Relaxed crystal structures

Gd2MgB4O10 (P21/c), relaxed in r2SCAN:
{"group": "P2_1/c", "cell": {"a": 4.536, "b": 7.326, "c": 9.47, "beta": 91.48}, "sites": [["Gd", "4e", -0.004, 0.0999, 0.3348], ["Mg", "2a", 0, 0, 0], ["B", "4e", 0.4717, 0.2604, 0.0874], ["B", "4e", 0.5345, 0.4026, 0.3419], ["O", "4e", 0.2511, 0.3858, 0.0427], ["O", "4e", 0.6679, 0.295, 0.4662], ["O", "4e", 0.6679, 0.3264, 0.2082], ["O", "4e", 0.3225, 0.0885, 0.1417], ["O", "4e", 0.2243, 0.4046, 0.3386]]}

LiGd2SiB3O10 (P21), relaxed in r2SCAN:
{"group": "P2_1", "cell": {"a": 4.645, "b": 7.375, "c": 9.546, "beta": 91.49}, "sites": [["Li", "2a", -0.0097, -0.0043, 0.7465], ["Gd", "2a", 1.0023, 0.1142, 0.0872], ["Gd", "2a", 0.0117, 0.8975, 0.4292], ["Si", "2a", 0.4733, 0.2653, 0.8294], ["B", "2a", 0.5373, 0.4028, 0.0996], ["B", "2a", 0.5297, 0.7349, 0.6646], ["B", "2a", 0.4663, 0.5864, 0.4177], ["O", "2a", 0.2271, 0.4042, 0.7834], ["O", "2a", 0.6557, 0.2888, 0.2124], ["O", "2a", 0.6858, 0.3342, 0.9597], ["O", "2a", 0.3135, 0.0842, 0.8898], ["O", "2a", 0.2374, 0.4098, 0.0829], ["O", "2a", 0.7486, 0.6098, 0.7081], ["O", "2a", 0.3229, 0.7052, 0.2989], ["O", "2a", 0.3332, 0.6612, 0.549], ["O", "2a", 0.6663, 0.905, 0.6056], ["O", "2a", 0.7681, 0.5954, 0.4127]]}

GdGeBO5 (P21/c), relaxed in r2SCAN:
{"group": "P2_1/c", "cell": {"a": 4.881, "b": 7.524, "c": 10.003, "beta": 91.62}, "sites": [["Gd", "4e", 0.9925, 0.1064, 0.322], ["Ge", "4e", 0.4738, 0.2676, 0.0756], ["B", "4e", 0.5496, 0.4048, 0.3295], ["O", "4e", 0.2227, 0.415, 0.0249], ["O", "4e", 0.6663, 0.2856, 0.4348], ["O", "4e", 0.712, 0.3391, 0.2029], ["O", "4e", 0.323, 0.0817, 0.1514], ["O", "4e", 0.2658, 0.3983, 0.3083]]}

LiGd2SiB3O10 (Pc), relaxed in r2SCAN:
{"group": "Pc", "cell": {"a": 4.646, "b": 7.39, "c": 9.537, "beta": 91.34}, "sites": [["Li", "2a", 0.0069, 0.7321, -0.0082], ["Gd", "2a", 0.9855, 0.8459, 0.3262], ["Gd", "2a", -0.0008, 0.6334, 0.669], ["Si", "2a", 0.4689, 0.0156, 0.0804], ["B", "2a", 0.5374, 0.1704, 0.3401], ["B", "2a", 0.5283, 0.4859, 0.9159], ["B", "2a", 0.4655, 0.3552, 0.6581], ["O", "2a", 0.2209, 0.1525, 0.034], ["O", "2a", 0.672, 0.0454, 0.4511], ["O", "2a", 0.6847, 0.094, 0.205], ["O", "2a", 0.3195, 0.8327, 0.1427], ["O", "2a", 0.2373, 0.1593, 0.3316], ["O", "2a", 0.7429, 0.3577, 0.958], ["O", "2a", 0.3421, 0.4621, 0.5385], ["O", "2a", 0.3315, 0.4207, 0.7943], ["O", "2a", 0.6733, 0.6531, 0.8593], ["O", "2a", 0.768, 0.3438, 0.6618]]}

LiGd2SiB3O10 (P-1), relaxed in r2SCAN:
{"group": "P-1", "cell": {"a": 4.642, "b": 7.377, "c": 9.559, "alpha": 89.98, "beta": 91.41, "gamma": 90.26}, "sites": [["Li", "1a", 0, 0, 0], ["Li", "1g", 0, 0.5, 0.5], ["Gd", "2i", 0.9912, 0.1059, 0.3391], ["Gd", "2i", 0.9964, 0.3893, 0.8179], ["Si", "2i", 0.4772, 0.2671, 0.0835], ["B", "2i", 0.5332, 0.4126, 0.3537], ["B", "2i", 0.466, 0.2381, 0.5811], ["B", "2i", 0.5354, 0.096, 0.8293], ["O", "2i", 0.2336, 0.4062, 0.0342], ["O", "2i", 0.6542, 0.2913, 0.4621], ["O", "2i", 0.6918, 0.3391, 0.2106], ["O", "2i", 0.3193, 0.0866, 0.1483], ["O", "2i", 0.2337, 0.4078, 0.3345], ["O", "2i", 0.2459, 0.112, 0.5412], ["O", "2i", 0.6736, 0.207, 0.9507], ["O", "2i", 0.6639, 0.168, 0.6993], ["O", "2i", 0.3278, 0.4078, 0.6361], ["O", "2i", 0.234, 0.0917, 0.8347]]}
